Relaxed point defects in GaNi2Si3 (Pn-3m)

Each is one defect in a periodic cell, named by the atoms that it adds and removes. Nearby atoms may have rearranged, and its site needn't be the most stable one. Unless it was free, the lattice is the bulk crystal's, which may come from another functional.

One interstitial H atom (Ga8HNi16Si24), relaxed in r2SCAN with the lattice free:
49
Lattice="-5.3794 -5.4585 -5.4532 -5.4108 -5.4211 5.4467 -5.4037 5.4453 -5.416" pbc="T T T"
Si -9.452 -1.368 -6.814
Si -9.415 1.354 -6.812
H -6.565 2.653 -5.657
Ni -13.495 -2.719 -5.451
Ni -8.086 -2.729 -5.466
Ni -5.421 -0.027 -5.458
Ni -10.779 0.018 -5.448
Ni -8.028 2.737 -5.443
Si -6.742 -6.745 -4.052
Si -12.145 -4.099 -4.122
Ga -9.452 -4.071 -4.1
Si -6.739 -4.081 -4.097
Si -9.447 -1.372 -4.097
Si -6.76 -1.376 -4.081
Ga -9.427 1.377 -4.087
Ga -4.088 1.374 -4.105
Si -6.749 1.282 -4.008
Ni -13.513 -5.46 -2.754
Ni -10.826 -2.721 -2.754
Ni -8.111 -5.419 -2.715
Ni -5.377 -2.727 -2.734
Ni -8.13 -0.026 -2.693
Ni -5.432 2.727 -2.717
Ga -12.139 -6.829 -1.403
Si -9.454 -6.797 -1.373
Ga -6.735 -6.798 -1.383
Si -12.137 -4.149 -1.447
Si -9.465 -4.075 -1.377
Si -6.753 -4.068 -1.37
Si -9.489 -1.351 -1.356
Ga -6.738 -1.376 -1.371
Si -4.033 -1.352 -1.386
Si -9.464 1.368 -1.353
Si -4.054 1.368 -1.382
Si -6.771 1.363 -1.349
Ni -8.123 -2.708 -0.012
Ni -5.388 -0.005 -0.016
Ni -0.027 0.013 -0.016
Ga -9.456 -9.509 1.331
Si -9.451 -6.798 1.326
Si -6.759 -6.779 1.31
Si -6.745 -4.071 1.325
Si -4.027 -1.353 1.339
Si -9.481 -1.347 1.348
Si -6.767 -1.346 1.347
Ni -8.131 -5.396 2.67
Ni -5.384 -2.71 2.681
Ga -6.73 -6.692 3.964
Si -6.77 -4.034 4.054
